Relaxed structures from a DFT study of an O vacancy near the interface of amorphous SiO2 on amorphous InGaZnO4

They can include metastable forms and reference structures, such as a clean host or a free molecule. Learned potentials proposed many of the starting structures, and made any amorphous part.

A periodic cell (Ga20In20O149Si35Zn20), relaxed in HSE06:
244
Lattice="11 0 0 0 11 0 0 0 26.3236" pbc="T T T"
O 6.862 4.561 0.041
Si 9.295 10.095 0.074
O 4.715 10.331 0.054
O 7.605 9.977 0.163
O 9.729 0.57 0.38
O 6.688 1.909 0.416
O 1.556 7.504 0.527
Zn 8.821 2.168 0.6
O 4.619 3.789 0.563
Zn 0.44 5.829 0.575
Ga 6.252 0.166 0.704
O 2.142 2.515 0.715
O 2.077 10.451 0.811
In 5.388 5.818 0.943
O 9.542 6.067 1.021
O 6.678 7.451 1.113
O 9.992 9.074 1.152
In 8.644 7.626 1.905
Ga 0.926 8.777 1.897
Zn 2.989 3.897 1.966
In 1.876 1.039 2.192
O 9.037 3.266 2.168
O 1.05 4.774 2.188
O 6.04 10.816 2.47
O 4.308 5.447 2.692
Zn 4.592 9.433 2.708
O 2.692 8.508 2.843
Ga 10.669 3.669 2.859
O 10.954 7.545 3.098
O 0.72 10.302 3.124
O 5.974 2.9 3.191
O 0.416 2.061 3.292
O 3.49 10.976 3.326
O 3.105 2.561 3.416
Zn 7.841 2.581 3.484
O 8.161 8.607 3.658
Ga 5.548 4.566 3.821
Zn 3.64 7.037 3.753
Zn 7.405 10.362 3.847
O 7.01 5.674 3.939
Zn 0.808 5.961 3.878
In 5.015 1.249 3.987
O 8.538 0.91 4.244
O 5.116 8.261 4.244
Ga 2.218 9.901 4.154
O 10.336 4.61 4.483
In 10.626 0.682 4.639
Zn 6.825 7.461 4.84
In 9.952 8.23 4.794
O 2.396 6.209 4.961
Ga 2.533 2.26 5.156
O 6.14 10.934 5.244
O 1.721 0.608 5.369
In 8.407 5.035 5.417
O 4.753 4.656 5.483
O 7.311 3.256 5.562
O 2.576 9.073 5.718
O 10.483 9.926 5.736
O 4.235 1.94 5.861
O 8.577 7.047 5.857
Zn 5.04 9.371 5.932
O 1.845 3.634 6.197
O 0.174 7.111 6.16
In 7.962 1.349 6.342
O 10.127 1.953 6.285
Zn 10.875 3.753 6.3
Ga 3.124 5.022 6.308
Ga 1.889 7.583 6.538
Ga 5.657 3.612 6.748
O 6.201 7.996 6.928
In 1.966 10.562 7.242
O 9.477 4.877 7.319
O 6.125 1.911 7.524
O 2.953 6.42 7.478
O 4.222 10.205 7.506
O 8.122 10.61 7.49
Ga 4.492 1.031 7.576
Ga 10.014 6.715 7.56
Zn 10.009 9.943 7.621
O 6.619 4.976 7.68
Ga 7.51 8.899 7.828
O 3.989 3.962 7.926
O 2.741 1.341 8.109
Zn 10.398 1.779 8.324
O 9.204 8.227 8.285
O 1.623 8.71 8.25
O 0.307 0.081 8.432
O 8.502 2.324 8.389
Zn 5.688 6.664 8.38
Ga 2.438 3.059 8.565
Ga 7.974 4.111 8.661
O 0.607 3.352 8.812
O 0.324 6.274 8.877
Ga 6.805 1.539 9.28
In 2.281 7.017 9.439
O 4.366 7.654 9.51
O 6.819 9.099 9.541
O 5.052 0.735 9.559
In 4.734 9.649 9.599
Ga 10.764 4.763 9.713
O 6.639 3.303 9.913
Zn 4.888 4.204 9.864
O 8.929 4.976 10.009
Zn 0.992 9.686 10.019
O 3.222 3.035 10.311
O 6.17 5.94 10.428
O 3.384 5.626 10.648
O 7.68 0.765 10.678
In 8.343 9.842 10.714
O 2.965 10.19 10.793
O 10.34 10.376 10.804
In 3.444 1.172 11.145
O 1.453 8.021 11.188
Ga 4.756 6.72 11.334
O 9.748 2.468 11.439
O 0.527 4.97 11.398
Ga 7.84 5.887 11.371
Zn 2.355 4.237 11.555
Ga 10.669 0.913 11.835
In 7.66 2.552 11.791
O 1.39 1.557 12.006
O 5.582 2.081 12.15
O 4.786 8.415 12.129
Zn 10.438 3.835 12.613
O 7.524 4.453 12.579
In 0.437 6.801 12.575
O 7.585 9.441 12.598
In 2.796 8.979 12.741
Zn 8.38 7.668 12.967
O 4.641 5.631 13.108
O 3.614 0.943 13.286
O 10.226 8.289 13.42
O 9.967 10.989 13.352
O 2.501 4.135 13.49
O 2.317 6.829 13.495
Si 5.169 1.391 13.564
Ga 5.828 9.111 13.56
Zn 7.984 0.074 13.687
O 10.207 5.479 13.693
O 6.019 0.01 13.787
O 1.304 9.884 13.798
Si 3.219 5.55 13.944
O 8.24 1.99 13.964
In 1.917 2.057 14.022
In 6.07 4.261 14.034
Si 10.739 9.712 14.042
O 10.863 2.641 14.102
O 6.9 7.811 14.416
O 4.148 9.149 14.563
O 5.304 2.514 14.69
Si 9.478 2.443 14.931
Si 9.787 5.361 15.264
O 9.09 3.916 15.512
O 3.506 5.57 15.524
O 6.411 5.425 15.592
O 10.198 9.811 15.587
O 8.781 6.556 15.668
Si 7.165 6.808 15.688
O 2.164 2.017 15.988
O 9.774 1.391 16.118
O 0.147 5.477 16.12
Si 4.076 9.657 16.115
O 5.372 10.583 16.355
O 2.76 10.501 16.494
O 7.889 10.708 16.545
Si 9.503 10.869 16.595
Si 2.51 0.982 17.14
O 4.488 3.7 17.073
Si 3.686 5.08 17.055
O 6.699 7.526 17.056
O 4.216 8.435 17.151
Si 6.521 0.151 17.306
O 6.353 1.754 17.449
Si 0.65 5.402 17.641
O 2.194 4.925 17.685
Si 5.31 7.504 17.889
O 3.819 1.391 18.02
Si 5.001 2.487 17.981
O 4.567 6.081 17.973
O 10.033 10.645 18.092
O 1.314 0.914 18.218
O 0.545 6.901 18.259
O 10.675 4.423 18.487
O 6.451 10.524 18.794
Si 10.954 0.626 18.996
O 10.089 1.968 19.254
O 5.753 8.054 19.357
O 5.348 3.052 19.461
O 2.551 8.025 19.599
Si 1.105 7.303 19.707
Si 10.369 3.468 19.752
Si 5.832 9.578 19.934
O 4.287 9.9 20.318
O 0.283 10.945 20.41
O 3.113 3.988 20.474
O 0.119 8.32 20.483
O 1.274 5.948 20.557
O 0.659 3.418 20.717
Si 4.691 3.815 20.703
O 9.119 4.007 20.65
Si 3.286 8.756 20.849
O 5.273 5.317 20.893
Si 1.746 4.52 21.113
Si 0.574 9.65 21.304
O 6.657 9.771 21.296
O 4.012 7.603 21.732
O 2.135 9.496 21.704
O 4.938 2.974 22.056
Si 4.994 6.373 22.08
Si 8.804 3.937 22.235
O 7.522 3.01 22.52
O 6.434 6.965 22.451
O 1.888 4.718 22.704
O 10.787 9.79 22.685
O 8.861 8.032 22.827
Si 6.722 10.36 22.813
O 6.053 0.825 22.94
O 8.516 5.407 22.887
Si 6.099 2.423 23.022
O 10.126 3.425 23.006
O 8.306 10.595 23.096
Si 7.841 6.849 23.188
O 4.347 5.54 23.336
Si 9.402 9.459 23.393
Si 2.898 5.051 23.903
O 6.07 9.361 23.876
O 5.784 2.921 24.533
Si 10.53 3.466 24.574
O 2.361 6.337 24.748
O 0.696 2.38 24.831
O 2.944 3.685 24.782
O 7.593 6.868 24.802
O 9.669 9.41 24.977
O 2.934 0.92 25.111
O 2.816 9.087 25.081
O 10.857 4.957 25.169
O 9.101 3.204 25.333
Si 2.208 2.37 25.423
In 6.212 8.422 25.633
In 8.686 5.277 25.696
Si 2.752 7.581 25.715
Si 3.123 10.484 25.893
Si 5.929 3.234 26.109
O 4.307 7.292 26.193

A periodic cell (Ga40In40O299Si70Zn40, charge +2), relaxed in HSE06:
489
Lattice="11 11 0 -11 11 0 0 0 26.3236" pbc="T T T"
O -4.129 4.557 0.022
O -6.253 10.33 0.043
O 4.76 10.32 0.007
O -4.118 15.56 0.001
Si -1.687 10.067 0.08
Si 9.324 10.101 0.072
O -3.377 9.977 0.188
O 7.633 9.972 0.177
O -1.216 11.537 0.36
O 9.763 11.571 0.395
O -4.268 12.904 0.426
O 6.712 12.906 0.433
O 1.558 7.496 0.515
Zn -2.127 13.136 0.476
Zn 0.448 16.842 0.537
O 1.58 18.511 0.525
Zn -2.155 2.167 0.569
Zn 0.435 5.816 0.577
O -6.338 14.755 0.578
O 4.638 14.774 0.57
O 2.165 2.508 0.735
Ga -4.73 11.162 0.719
Ga 6.277 11.158 0.706
O 2.148 13.499 0.699
O -8.879 10.441 0.824
O 2.141 10.444 0.809
In -5.601 5.818 0.923
In 5.397 5.805 0.915
O -1.468 6.055 1.004
O -1.456 17.077 0.973
O -4.336 7.467 1.113
O 6.641 7.471 1.103
O -0.979 20.072 1.145
O -1 9.055 1.171
In -2.381 18.642 1.82
In -2.373 7.611 1.882
Ga 0.93 8.737 1.898
Zn 3.022 14.872 1.931
Ga 0.953 19.768 1.89
Zn 2.991 3.889 1.976
O -1.895 14.233 2.064
O 1.084 15.755 2.139
O -1.927 3.235 2.164
O 1.054 4.75 2.191
In -9.096 12.018 2.202
In 1.904 12.011 2.179
O -4.958 10.813 2.493
O 6.034 10.795 2.473
O 4.311 5.418 2.676
Zn -6.396 9.418 2.734
Zn 4.598 9.404 2.715
O 4.328 16.443 2.685
O 2.716 8.479 2.842
Ga -0.272 14.62 2.78
Ga -0.301 3.625 2.864
O -8.262 8.495 2.862
O -0.024 7.507 3.091
O -10.25 10.281 3.13
O 0.738 10.271 3.115
O 0.009 18.521 3.076
O 5.994 13.865 3.203
O 0.47 2.037 3.34
O 0.449 13.027 3.303
Zn -3.11 13.448 3.266
O -4.956 13.852 3.265
O -7.499 10.968 3.371
O 3.5 10.952 3.356
O 3.126 13.546 3.409
Zn 7.854 13.511 3.422
O -7.846 13.565 3.457
O 8.171 8.585 3.606
Zn 3.657 7.007 3.749
O -2.833 8.578 3.656
Zn -3.585 10.325 3.843
Zn 7.416 10.331 3.828
Ga -5.464 15.527 3.801
Ga 5.547 15.535 3.807
O -4 16.634 3.844
Zn 0.861 16.935 3.81
Zn 3.689 18.024 3.771
O -3.993 5.641 3.936
Zn 0.804 5.925 3.888
In -5.972 12.227 4.031
In 5.031 12.218 3.998
Ga -8.768 9.872 4.177
Ga 2.225 9.862 4.153
O -2.451 11.892 4.201
O 8.545 11.878 4.223
O 5.134 8.237 4.269
O -5.849 8.267 4.304
O -0.617 15.545 4.412
O -0.64 4.54 4.503
In -0.375 11.645 4.639
In -0.375 0.647 4.651
In -1.045 19.187 4.738
Zn 6.845 7.431 4.787
In -1.041 8.194 4.771
O 2.412 6.152 4.944
Zn -4.15 7.43 4.863
O 2.412 17.178 4.951
Ga 2.54 13.22 5.134
Ga -8.454 13.211 5.171
In -2.546 15.987 5.206
O 6.182 10.922 5.267
O -4.792 10.953 5.291
In -2.583 4.966 5.36
O -9.284 11.576 5.416
O 1.706 11.588 5.389
O -6.232 15.612 5.476
O 4.741 15.605 5.466
O 7.281 14.211 5.618
O -8.389 9.048 5.743
O 2.598 9.041 5.716
O -0.488 9.881 5.721
O -0.511 20.868 5.703
O -2.402 6.979 5.829
O -3.664 14.28 5.753
O -2.432 17.975 5.76
O -6.763 12.879 5.918
O 4.226 12.891 5.873
Zn 5.066 9.342 5.967
Zn -5.905 9.36 6.004
O 0.183 7.051 6.11
O 0.176 18.073 6.122
O 1.848 14.575 6.227
Zn -0.119 14.654 6.209
O -0.931 1.885 6.305
O 1.857 3.563 6.279
Zn -0.152 3.672 6.337
Ga 3.137 4.999 6.287
In -3.128 12.275 6.321
In 7.892 12.275 6.335
O -0.932 12.892 6.308
Ga 3.128 15.99 6.298
Ga 1.885 7.55 6.525
Ga 1.891 18.543 6.508
Ga 5.647 14.575 6.742
Ga -5.337 14.602 6.78
O -4.752 8.005 7.002
O 6.22 7.99 6.979
In 1.956 10.518 7.241
O -1.49 15.849 7.17
O -1.577 4.821 7.294
In -9.005 10.509 7.273
O 2.977 6.397 7.459
Ga -1.01 6.667 7.496
O 4.23 10.188 7.54
O -2.844 10.583 7.483
O 8.158 10.573 7.501
O 2.945 17.384 7.471
Ga -0.96 17.683 7.522
Zn -0.985 9.876 7.597
O -6.728 10.192 7.585
Ga 4.461 12.014 7.598
O 6.083 12.883 7.593
Zn -0.976 20.869 7.58
O -4.443 4.955 7.704
Ga -6.501 12.021 7.663
O -4.894 12.923 7.666
O -4.426 15.966 7.773
Ga -3.467 8.912 7.936
Ga 7.515 8.895 7.882
O -7.048 14.907 7.885
O 3.95 14.911 7.904
O 1.588 8.659 8.2
O -8.267 12.27 8.204
O 2.711 12.284 8.161
O 1.58 19.649 8.229
Zn -0.691 1.672 8.326
O -1.781 8.17 8.266
Zn -0.661 12.691 8.331
Ga -2.852 15.113 8.277
O -1.801 19.158 8.254
Ga 2.324 3.027 8.403
Zn -5.275 6.677 8.418
Zn 5.701 6.689 8.417
O -10.703 11.012 8.445
O 0.286 11.015 8.468
O -2.54 13.309 8.491
O 8.437 13.266 8.454
Ga 2.363 14.033 8.478
Ga -3.046 4.077 8.588
O 0.503 3.281 8.709
O 0.34 6.198 8.784
O 0.538 14.284 8.793
O 0.322 17.208 8.859
In 2.266 6.993 9.403
Ga 6.741 12.56 9.378
In 2.301 17.996 9.418
O -6.646 7.663 9.524
O 4.337 7.661 9.521
Ga -4.195 12.632 9.453
Ga -0.242 4.71 9.642
O 6.812 9.164 9.588
In 4.7 9.654 9.647
O -4.139 9.118 9.655
In -6.218 9.653 9.703
O 4.997 11.743 9.671
O -5.982 11.771 9.71
Ga -0.227 15.707 9.712
Zn -6.331 15.111 9.758
Zn 4.792 15.127 9.809
O -2.09 15.884 9.838
O -2.071 4.91 9.94
O 6.585 14.36 9.935
Zn 0.908 9.656 9.986
Zn 0.902 20.623 9.984
O -4.513 14.43 10.065
O 3.023 3.035 10.228
O 3.107 14.021 10.265
O -4.697 6.165 10.444
O -4.705 17.233 10.488
O 3.461 5.581 10.582
O 3.47 16.579 10.616
O -8.134 10.12 10.744
In 8.26 9.888 10.827
O 2.85 10.136 10.75
O 10.264 10.357 10.808
O -3.373 11.681 10.795
O 7.594 11.821 10.841
O -0.689 10.325 10.918
Ga -3.616 15.883 10.912
In -2.65 9.656 10.992
In -7.828 12.134 10.967
In 3.176 12.125 11.026
O 1.388 8.005 11.115
Ga -3.064 5.874 11.228
O 1.416 18.975 11.169
O 0.508 4.988 11.314
Ga -6.208 6.738 11.332
Ga 4.746 6.749 11.336
O -1.221 2.513 11.402
O 0.511 15.936 11.401
Zn 2.326 4.295 11.523
O -1.277 13.413 11.553
Zn 2.378 15.246 11.559
O -2.018 7.307 11.697
Ga -0.399 0.912 11.802
In 7.751 13.731 11.775
Ga -0.366 11.839 11.934
O 1.306 1.541 11.982
O 1.306 12.591 12.043
O -6.208 8.479 12.088
O 4.721 8.461 12.106
In -3.24 13.24 12.163
In 0.143 6.905 12.367
O -5.301 13.365 12.406
O 5.753 13.501 12.383
Zn -0.442 3.841 12.603
O -3.364 4.663 12.591
O -3.396 15.358 12.623
In 0.475 17.774 12.577
In 2.689 8.908 12.739
In -8.219 9.015 12.709
O 7.601 9.337 12.733
Zn -0.549 14.819 12.651
O -3.376 9.471 12.936
O 4.577 5.66 13.083
O -7.411 11.987 13.074
O 3.647 12.124 13.092
O 4.649 16.664 13.091
O 9.912 11.014 13.341
O 2.467 4.139 13.45
O 2.208 6.829 13.389
Ga 5.733 9.161 13.539
O -1.056 11.013 13.506
O 2.488 15.182 13.494
O 2.34 17.875 13.493
O -0.67 19.34 13.455
Zn -2.455 7.843 13.597
Ga -5.209 9.135 13.572
O 5.98 11.081 13.601
Si -5.927 12.424 13.594
Si 5.165 12.51 13.551
O -0.845 16.541 13.65
O -0.744 5.481 13.66
Zn 7.921 11.195 13.663
O -0.563 8.352 13.758
O -9.669 10.027 13.765
O 1.388 10.12 13.784
O -5.041 11.074 13.752
Si 3.123 5.591 13.906
In -5.117 15.131 13.918
In 6.036 15.17 13.935
Si 3.239 16.585 13.945
Zn -2.495 19.036 13.876
In 1.93 2.045 13.987
In 1.937 13.054 14.034
O 8.25 13.086 13.961
Si -0.216 20.812 14.043
O -0.119 2.648 14.095
Si -0.132 9.843 14.205
Zn -3.072 11.009 14.187
O -2.764 12.956 14.237
O -0.135 13.707 14.199
O -4.325 7.7 14.445
O -6.889 9.195 14.535
O 4.082 9.211 14.532
O 6.666 7.832 14.555
O -5.98 13.466 14.801
O 5.198 13.475 14.815
Si -1.501 2.496 14.934
Si -1.477 13.514 15.087
Si -1.21 5.404 15.206
Si -1.249 16.434 15.225
O -2.316 6.591 15.438
O -1.859 3.962 15.534
O 3.428 5.595 15.492
O -4.624 16.27 15.474
O 3.521 16.603 15.524
O -2.349 17.633 15.477
O -4.593 5.241 15.572
O -1.902 15.008 15.577
O -0.811 20.849 15.573
Si -3.961 6.673 15.664
Si -4.013 17.69 15.694
O -0.593 9.989 15.775
O -8.881 12.959 15.953
O 2.122 12.964 15.999
O -1.228 1.427 16.108
O 0.064 5.646 16.142
Si -6.905 9.648 16.106
Si 4.072 9.676 16.099
O 0.061 16.677 16.114
O -5.569 10.539 16.317
O 5.374 10.615 16.267
O -1.168 12.53 16.322
O -3.056 10.79 16.432
O -8.212 10.48 16.516
O 2.752 10.471 16.549
O 7.877 10.738 16.492
Si 9.488 10.916 16.592
Si -1.431 10.985 16.721
Si 3.583 5.083 17.031
O 6.665 7.27 17.149
O -4.306 7.351 17.081
O -6.735 8.404 17.101
O 4.29 8.44 17.097
Si -8.497 11.969 17.132
O -6.567 14.732 17.078
O 4.403 14.696 17.11
Si 3.635 16.087 17.059
Si 2.477 11.956 17.176
Si -4.457 11.171 17.271
Si 6.498 11.166 17.265
O -4.662 12.766 17.409
O 6.318 12.758 17.451
O 2.09 4.889 17.632
Si 0.583 5.474 17.649
O 2.114 15.954 17.617
Si 0.598 16.499 17.628
Si -5.698 7.462 17.904
Si 5.254 7.457 17.93
O 4.404 6.097 17.992
O -7.18 12.395 17.987
O 3.786 12.38 18.047
Si -6.017 13.511 17.952
Si 4.964 13.487 17.992
O 4.493 17.077 18.011
O 10.007 10.685 18.087
O -9.687 11.897 18.214
O 1.261 11.873 18.236
O 0.576 6.962 18.289
O -1.09 10.722 18.257
O 0.559 17.985 18.268
O -0.414 4.513 18.486
O -0.391 15.516 18.453
O -4.458 10.508 18.738
O 6.44 10.48 18.724
Si -0.058 0.663 18.994
Si -0.071 11.682 19.097
O -0.906 2.022 19.21
O -5.224 8.066 19.334
O -0.905 13.05 19.299
O 5.719 8.044 19.369
O -5.646 14.062 19.432
O 5.351 14.054 19.462
O 2.594 8.079 19.616
O 2.591 19.119 19.568
Si -0.66 3.52 19.737
Si 1.152 7.35 19.734
Si -0.651 14.57 19.743
Si 1.159 18.376 19.705
Si -5.105 9.591 19.904
Si 5.849 9.58 19.918
O 4.326 9.939 20.341
O -6.642 9.953 20.285
O 3.113 3.966 20.448
O -10.751 10.997 20.419
O 0.168 8.375 20.504
O 0.282 11.015 20.509
O 3.123 14.983 20.467
O 1.374 17.022 20.539
O 0.168 19.373 20.495
O 1.335 5.99 20.572
O -1.892 15.112 20.65
O 0.646 3.475 20.676
O -1.903 4.022 20.663
O 0.655 14.527 20.674
Si -6.306 14.82 20.681
Si 4.703 14.831 20.701
Si -7.669 8.833 20.827
O 5.247 5.334 20.869
Si 3.323 8.798 20.877
O 5.26 16.345 20.872
Si 1.763 4.535 21.097
Si 1.777 15.575 21.097
O -4.274 9.774 21.262
O 6.719 9.78 21.25
Si 0.606 20.712 21.308
Si 0.612 9.69 21.355
O -6.961 7.661 21.707
O 2.179 9.55 21.73
O -8.816 9.597 21.668
O 4.039 7.634 21.756
O -6.037 13.988 22.036
Si -6.003 6.409 22.058
Si 5.005 6.382 22.074
O 4.963 14.006 22.06
Si -2.179 14.98 22.237
Si -2.186 3.934 22.252
O 6.465 6.945 22.421
O -4.549 6.972 22.425
O -3.458 14.047 22.512
O 7.545 13.996 22.545
O 1.915 4.688 22.693
O -0.163 9.766 22.746
O 1.898 15.741 22.692
O -0.169 20.81 22.699
O -2.117 8.017 22.816
Si -4.23 10.365 22.784
Si 6.758 10.365 22.775
O -2.115 19.051 22.823
O -2.485 5.395 22.932
O -4.894 11.834 22.879
O 6.063 11.819 22.898
O -0.845 3.431 22.998
Si -4.873 13.43 22.997
Si 6.112 13.416 23.018
O -0.836 14.447 22.956
O -2.453 16.426 22.962
O -2.647 10.588 23.09
O 8.339 10.616 23.073
Si -3.156 6.853 23.184
Si -3.147 17.881 23.196
O 4.363 5.546 23.332
O 4.347 16.581 23.318
Si -1.573 9.435 23.404
Si 9.432 9.48 23.385
O 6.113 9.352 23.829
Si 2.911 5.054 23.894
O -4.897 9.379 23.85
Si 2.908 16.069 23.892
O -5.195 13.881 24.525
O 5.788 13.883 24.539
Si -0.435 14.476 24.525
Si -0.446 3.469 24.568
O 2.357 6.346 24.718
O 2.363 17.347 24.744
O 0.719 2.388 24.844
O 2.962 3.704 24.806
O -3.419 6.885 24.797
O 0.721 13.384 24.797
O 2.961 14.701 24.775
O -3.41 17.911 24.807
O -1.346 9.354 24.993
O -1.311 20.43 24.97
O -8.164 9.098 25.075
O 2.831 9.087 25.067
O -8.042 11.93 25.125
O 2.962 11.923 25.095
O -0.12 15.957 25.144
O -0.129 4.96 25.165
O -1.882 3.205 25.314
O -1.88 14.207 25.256
Si 2.231 2.379 25.437
Si 2.229 13.372 25.404
In -4.787 8.439 25.615
In 6.185 8.445 25.611
In -2.299 16.28 25.633
In -2.308 5.28 25.656
Si 2.75 7.578 25.696
Si 2.768 18.59 25.704
Si -7.849 10.488 25.892
Si 3.156 10.483 25.87
Si -5.038 14.22 26.095
Si 5.946 14.221 26.107
O -6.677 7.293 26.174
O 4.302 7.277 26.176
